Relaxed structures: Fm-3m SrO(100) on R-3m KLaO2(10-14)

9 cells of SrO(100) on 4 of KLaO2(10-14), with [01-1] along [4-40-1]; the film is strained by −2.9% and −4.1% in the plane and +2.1% along its normal. The learned potential PET-MAD placed the film on the substrate, for up to three pairs of terminations. DFT then relaxed up to 6 Å on each side of the interface, with the rest of the substrate held and the rest of the film rigid, and the same atoms of each slab alone.

The interface (28 K, 28 La, 119 O and 63 Sr atoms), relaxed in r2SCAN+rVV10:
238
Lattice="7.4066 7.5034 0 -7.4066 7.5034 0 0 0 48" pbc="T T F"
K -3.699 4.115 6.621
K 0.004 4.115 6.621
K 3.707 4.115 6.621
K 0.004 11.619 6.621
O -5.557 6.309 6.716
O -1.853 6.309 6.716
O 1.85 6.309 6.716
O 5.553 6.309 6.716
La -0.001 0.26 6.781
La -3.704 7.763 6.781
La -0.001 7.763 6.781
La 3.703 7.763 6.781
O -1.853 1.926 6.966
O 1.851 1.926 6.966
O -1.853 9.43 6.966
O 1.851 9.43 6.966
O 0.002 0.546 9.116
O -3.701 8.05 9.116
O 0.002 8.05 9.116
O 3.705 8.05 9.116
La -1.855 2.17 9.322
La 1.849 2.17 9.322
La -1.855 9.673 9.322
La 1.848 9.673 9.322
K -5.553 5.883 9.383
K -1.85 5.883 9.383
K 1.853 5.883 9.383
K 5.556 5.883 9.383
O -0.001 3.742 9.563
O -3.704 11.245 9.563
O -0.001 11.245 9.563
O 3.702 11.245 9.563
O -1.852 2.35 11.797
O 1.852 2.35 11.797
O -1.852 9.854 11.797
O 1.852 9.853 11.797
K 0 0.193 11.992
La -3.703 3.944 11.992
La 0 3.944 11.992
La 3.703 3.944 11.992
K -3.703 7.696 11.992
K 0 7.696 11.992
K 3.703 7.696 11.992
La 0 11.448 11.992
O -1.852 5.538 12.188
O 1.852 5.538 12.188
O -1.852 13.042 12.188
O 1.852 13.042 12.188
O -3.703 4.178 14.432
O 0 4.178 14.432
O 3.703 4.178 14.432
O 0 11.681 14.432
K -1.852 2.02 14.627
K 1.852 2.02 14.627
La -5.555 5.772 14.627
La -1.852 5.772 14.627
La 1.852 5.772 14.627
La 5.555 5.772 14.627
K -1.852 9.524 14.627
K 1.852 9.524 14.627
O -3.703 7.366 14.823
O 0 7.366 14.823
O 3.703 7.366 14.823
O 0 14.87 14.823
O -5.555 6.005 17.067
O -1.852 6.005 17.067
O 1.852 6.005 17.067
O 5.555 6.005 17.067
La 0 0.096 17.263
K -3.703 3.848 17.263
K 0 3.848 17.263
K 3.703 3.848 17.263
La -3.703 7.6 17.263
La 0 7.6 17.263
La 3.703 7.6 17.263
K 0 11.351 17.263
O -5.555 9.194 17.458
O -1.852 9.194 17.458
O 1.852 9.194 17.458
O 5.555 9.194 17.458
O 0.015 0.32 19.71
O -3.712 7.826 19.709
O -0.016 7.811 19.715
O 3.717 7.808 19.717
K 1.847 5.694 19.842
La -1.876 1.908 19.91
K -1.92 5.648 19.88
La -5.555 9.375 19.905
La -1.83 9.408 19.908
La 1.853 9.439 19.945
K -1.78 13.157 19.879
K -5.546 5.62 19.971
O 0.027 3.558 20.138
O -0.017 10.992 20.15
O 3.716 10.984 20.138
O -3.724 11.072 20.14
O -1.778 2.121 22.291
O 1.861 2.127 22.3
O -1.921 9.628 22.291
O 1.849 9.589 22.321
La 0.008 3.794 22.42
La 3.696 3.809 22.413
K -0.002 7.403 22.46
K 3.714 7.401 22.466
K -3.661 7.5 22.534
K 7.38 7.481 22.511
O -1.881 5.237 22.575
La -0.04 11.198 22.617
La 3.737 11.198 22.631
O -1.812 12.761 22.598
O 1.848 5.336 22.7
O 1.85 12.62 22.668
O -3.215 3.451 25.33
Sr 1.777 5.908 25.331
O -0.638 10.953 25.378
Sr -0.73 13.456 25.521
Sr -3.146 5.958 25.563
Sr -0.692 8.448 25.643
Sr -5.637 8.482 25.556
O -0.693 0.934 25.696
Sr -0.741 3.444 25.732
O 1.764 3.453 25.694
O 4.213 5.949 25.745
O -3.172 8.437 25.689
O 1.77 8.425 25.746
Sr 4.232 8.447 25.654
Sr -3.129 10.942 25.746
Sr 1.778 10.979 25.675
O -5.642 6 25.833
O -0.669 5.953 25.754
Sr -0.682 0.914 28.229
O -0.732 3.437 28.2
Sr 1.767 3.473 28.232
O -3.151 5.919 28.21
Sr -5.642 5.981 28.235
Sr -0.669 5.965 28.228
Sr 4.212 5.965 28.229
Sr -3.183 8.42 28.235
Sr 1.768 8.405 28.22
O -0.711 8.49 28.194
O 4.249 8.492 28.191
O -3.138 10.94 28.2
O 1.775 10.945 28.216
O -0.719 13.424 28.225
Sr -3.184 3.461 28.297
O -5.635 8.485 28.251
Sr -0.678 10.966 28.281
O 1.772 5.936 28.351
O -0.699 0.948 30.863
O -3.167 3.449 30.863
Sr -0.699 3.449 30.863
O 1.77 3.449 30.863
O -5.636 5.95 30.863
Sr -3.167 5.95 30.863
O -0.699 5.95 30.863
Sr 1.77 5.95 30.863
O 4.239 5.95 30.863
Sr -5.636 8.452 30.863
O -3.167 8.452 30.863
Sr -0.699 8.452 30.863
O 1.77 8.452 30.863
Sr 4.239 8.452 30.863
Sr -3.167 10.953 30.863
O -0.699 10.953 30.863
Sr 1.77 10.953 30.863
Sr -0.699 13.454 30.863
Sr -0.699 0.948 33.491
Sr -3.167 3.449 33.491
O -0.699 3.449 33.491
Sr 1.77 3.449 33.491
Sr -5.636 5.95 33.491
O -3.167 5.95 33.491
Sr -0.699 5.95 33.491
O 1.77 5.95 33.491
Sr 4.239 5.95 33.491
O -5.636 8.452 33.491
Sr -3.167 8.452 33.491
O -0.699 8.452 33.491
Sr 1.77 8.452 33.491
O 4.239 8.452 33.491
O -3.167 10.953 33.491
Sr -0.699 10.953 33.491
O 1.77 10.953 33.491
O -0.699 13.454 33.491
O -0.699 0.948 36.119
O -3.167 3.449 36.119
Sr -0.699 3.449 36.119
O 1.77 3.449 36.119
O -5.636 5.95 36.119
Sr -3.167 5.95 36.119
O -0.699 5.95 36.119
Sr 1.77 5.95 36.119
O 4.239 5.95 36.119
Sr -5.636 8.452 36.119
O -3.167 8.452 36.119
Sr -0.699 8.452 36.119
O 1.77 8.452 36.119
Sr 4.239 8.452 36.119
Sr -3.167 10.953 36.119
O -0.699 10.953 36.119
Sr 1.77 10.953 36.119
Sr -0.699 13.454 36.119
Sr -0.699 0.948 38.746
Sr -3.168 3.449 38.746
O -0.699 3.448 38.737
Sr 1.77 3.449 38.746
O -3.168 5.95 38.737
O 1.77 5.95 38.737
Sr -5.637 5.95 38.746
Sr -0.699 5.95 38.746
Sr 4.239 5.95 38.746
O -5.637 8.451 38.737
Sr -3.168 8.451 38.746
O -0.699 8.451 38.737
Sr 1.77 8.451 38.746
O 4.239 8.451 38.737
O -3.168 10.952 38.737
Sr -0.699 10.952 38.746
O 1.77 10.952 38.737
O -0.699 13.453 38.737
O -0.7 0.942 41.267
O -3.169 3.443 41.267
O 1.769 3.443 41.267
O -5.638 5.944 41.267
O -0.7 5.944 41.267
O 4.238 5.944 41.267
O -3.169 8.445 41.267
O 1.769 8.445 41.267
O -0.7 10.947 41.267
Sr -0.699 3.446 41.36
Sr -3.168 5.947 41.36
Sr 1.77 5.947 41.36
Sr -5.637 8.448 41.36
Sr -0.699 8.448 41.36
Sr 4.238 8.448 41.36
Sr -3.168 10.95 41.36
Sr 1.77 10.95 41.36
Sr -0.699 13.451 41.36

The strained slab of Fm-3m SrO(100) alone (63 O and 63 Sr atoms), relaxed in r2SCAN+rVV10:
126
Lattice="7.4066 7.5034 0 -7.4066 7.5034 0 0 0 28.8" pbc="T T F"
O -0.698 0.944 6.627
O -3.167 3.445 6.627
Sr -0.699 3.445 6.557
O 1.771 3.445 6.627
O -5.636 5.946 6.627
Sr -3.167 5.947 6.557
O -0.698 5.946 6.627
Sr 1.77 5.946 6.557
O 4.239 5.946 6.627
Sr -5.636 8.448 6.555
O -3.167 8.447 6.627
Sr -0.699 8.447 6.557
O 1.771 8.447 6.627
Sr 4.239 8.448 6.556
Sr -3.167 10.949 6.556
O -0.698 10.948 6.627
Sr 1.77 10.949 6.555
Sr -0.699 13.45 6.557
O -0.699 3.446 9.13
O -3.167 5.947 9.129
O 1.77 5.947 9.129
O -5.636 8.448 9.13
O -0.698 8.448 9.129
O 4.239 8.448 9.129
O -3.167 10.95 9.129
O 1.77 10.95 9.13
O -0.698 13.451 9.129
Sr -0.698 0.945 9.159
Sr -3.167 3.446 9.158
Sr 1.77 3.446 9.158
Sr -5.636 5.947 9.158
Sr -0.699 5.947 9.159
Sr 4.239 5.948 9.159
Sr -3.168 8.449 9.158
Sr 1.77 8.449 9.158
Sr -0.698 10.95 9.158
O -0.698 0.947 11.774
O -3.167 3.448 11.774
Sr -0.698 3.448 11.774
O 1.771 3.448 11.774
O -5.636 5.949 11.774
Sr -3.167 5.949 11.774
O -0.698 5.949 11.774
Sr 1.771 5.949 11.774
O 4.24 5.949 11.774
Sr -5.636 8.45 11.774
O -3.167 8.45 11.774
Sr -0.698 8.45 11.774
O 1.771 8.45 11.774
Sr 4.24 8.45 11.774
Sr -3.167 10.951 11.774
O -0.698 10.951 11.774
Sr 1.771 10.951 11.774
Sr -0.698 13.452 11.774
Sr -0.698 0.947 14.402
Sr -3.167 3.448 14.402
O -0.698 3.448 14.402
Sr 1.771 3.448 14.402
Sr -5.636 5.949 14.402
O -3.167 5.949 14.402
Sr -0.698 5.949 14.402
O 1.771 5.949 14.402
Sr 4.24 5.949 14.402
O -5.636 8.45 14.402
Sr -3.167 8.45 14.402
O -0.698 8.45 14.402
Sr 1.771 8.45 14.402
O 4.24 8.45 14.402
O -3.167 10.951 14.402
Sr -0.698 10.951 14.402
O 1.771 10.951 14.402
O -0.698 13.452 14.402
O -0.698 0.947 17.03
O -3.167 3.448 17.03
Sr -0.698 3.448 17.03
O 1.771 3.448 17.03
O -5.636 5.949 17.03
Sr -3.167 5.949 17.03
O -0.698 5.949 17.03
Sr 1.771 5.949 17.03
O 4.24 5.949 17.03
Sr -5.636 8.45 17.03
O -3.167 8.45 17.03
Sr -0.698 8.45 17.03
O 1.771 8.45 17.03
Sr 4.24 8.45 17.03
Sr -3.167 10.951 17.03
O -0.698 10.951 17.03
Sr 1.771 10.951 17.03
Sr -0.698 13.452 17.03
O -0.698 3.447 19.648
O -3.167 5.948 19.648
O 1.771 5.948 19.648
O -5.636 8.449 19.648
O -0.698 8.449 19.648
O 4.239 8.449 19.648
O -3.167 10.95 19.648
O 1.77 10.95 19.648
O -0.698 13.451 19.648
Sr -0.698 0.946 19.657
Sr -3.167 3.447 19.657
Sr 1.77 3.447 19.657
Sr -5.636 5.949 19.657
Sr -0.698 5.949 19.657
Sr 4.239 5.949 19.657
Sr -3.167 8.45 19.657
Sr 1.77 8.45 19.657
Sr -0.698 10.951 19.657
O -0.699 0.94 22.178
O -3.168 3.442 22.178
O 1.77 3.442 22.178
O -5.637 5.943 22.178
O -0.699 5.943 22.178
O 4.239 5.943 22.178
O -3.168 8.444 22.178
O 1.77 8.444 22.178
O -0.699 10.945 22.178
Sr -0.699 3.444 22.271
Sr -3.167 5.946 22.271
Sr 1.77 5.946 22.271
Sr -5.636 8.447 22.271
Sr -0.699 8.447 22.271
Sr 4.239 8.447 22.271
Sr -3.167 10.948 22.271
Sr 1.77 10.948 22.271
Sr -0.699 13.449 22.271
